Relaxed surfaces of TiTeNi14Nb2Ta2 (I4mm)

Miller indices refer to the conventional cell with roughly a = 3.7 Å, c = 37.1 Å. A slab's termination, or an adsorbate's site, needn't be the most stable one. Unless it was free, the lattice is the bulk crystal's, which may come from another functional.

A (001) slab (2 Nb, 14 Ni, 2 Ta, 1 Te and 1 Ti atoms), relaxed in r2SCAN with the first 10 atoms held:
20
Lattice="3.6194 0 0 0 3.6194 0 0 0 32.4683" pbc="T T F"
Ta 1.81 1.81 12.95
Ni 0 0 12.958
Ni 1.81 0 14.795
Ni 0 1.81 14.795
Ta 0 0 16.632
Ni 1.81 1.81 16.638
Ni 1.81 0 18.493
Ni 0 1.81 18.493
Nb 1.81 1.81 20.285
Ni 0 0 20.416
Ni 1.81 0 7.544
Ni 0 1.81 7.544
Ni 1.81 1.81 9.204
Nb 0 0 9.273
Ni 1.81 0 11.127
Ni 0 1.81 11.127
Ni 1.81 0 22.131
Ni 0 1.81 22.131
Ti 0 0 23.954
Te 1.81 1.81 25.237
